Trigonal BaTaN2 from first principles

This crystal was built from CaTaN2 (R-3m; itself a constructed crystal) by replacing Ca by Ba.

r2SCAN: meta-GGA DFT (our DFT code), gave the structure
HSE06: hybrid DFT (our DFT code), relaxed for itself
PBEsol: plane-wave DFT (our DFT code), relaxed for itself

Computing times, on virtual CPUs of a shared AMD EPYC server
Method | k-points | One run
r2SCAN (our DFT code) | 15×15×15 | 72 s on 1 CPU
PBEsol (our DFT code) | 15×15×15 | 39 s on 1 CPU
r2SCAN+D3(BJ) (our DFT code) | 15×15×15 | 45 s on 1 CPU
HISS (our DFT code) | 12×12×12 | 46 s on 8 CPUs
HSE06 (our DFT code) | 12×12×12 | 68 s on 8 CPUs
RPA@r2SCAN (VASP) | n/a | not given
One run is the wall time to compute the 4-atom cell from scratch, at fixed geometry with those k-points, plus any analysis of its bands, orbitals and charges, which differs between methods. The RPA's time for a cell covers about twenty starts of its program, on the primitive cell and several k-meshes, which count as one run.

HSE06 tends to make a metal's bands too wide and its moments too large, so a GGA is often nearer to measurement. The density of states is a broadened average over interpolated bands, and can be 20% or more from the value at the Fermi level itself.

data_BaTaN2
_symmetry_space_group_name_H-M 'R-3m'
_symmetry_Int_Tables_number 166
_cell_length_a 3.251
_cell_length_b 3.251
_cell_length_c 18.944
_cell_angle_alpha 90
_cell_angle_beta 90
_cell_angle_gamma 120
loop_
_atom_site_label
_atom_site_fract_x
_atom_site_fract_y
_atom_site_fract_z
N1 0 0 0.2242
Ba1 0 0 0
Ta1 0 0 0.5

At 0 K, r2SCAN finds no imaginary vibration at the zone centre, though the machine-learned potential PET-OMat-S finds a vibration that is very soft or unstable. The RPA's numerical error is about 5 meV per atom in a crystal with a clear gap and 15 in one without, or at times three times that, so it doesn't resolve smaller differences. In RPA@r2SCAN (VASP), at the r2SCAN geometry, this crystal's formation energy from the elements is −0.952 eV/atom.

Formation energy (eV/atom): r2SCAN gives −1.060, HSE06 gives −0.903, PBEsol gives −1.049
Volume per atom (Å³): r2SCAN gives 14.45, HSE06 gives 14.25, PBEsol gives 14.05
Bulk modulus (GPa): HSE06 gives 180, PBEsol gives 181
Density of states at E_F (states/eV per atom): r2SCAN gives 0.35, HSE06 gives 0.29, PBEsol gives 0.34
Shear modulus (GPa): HSE06 gives 122, PBEsol gives 124
Debye temperature from elasticity (K): HSE06 gives 472, PBEsol gives 475

It has no band gap in r2SCAN. It has none in HISS or HSE06 either.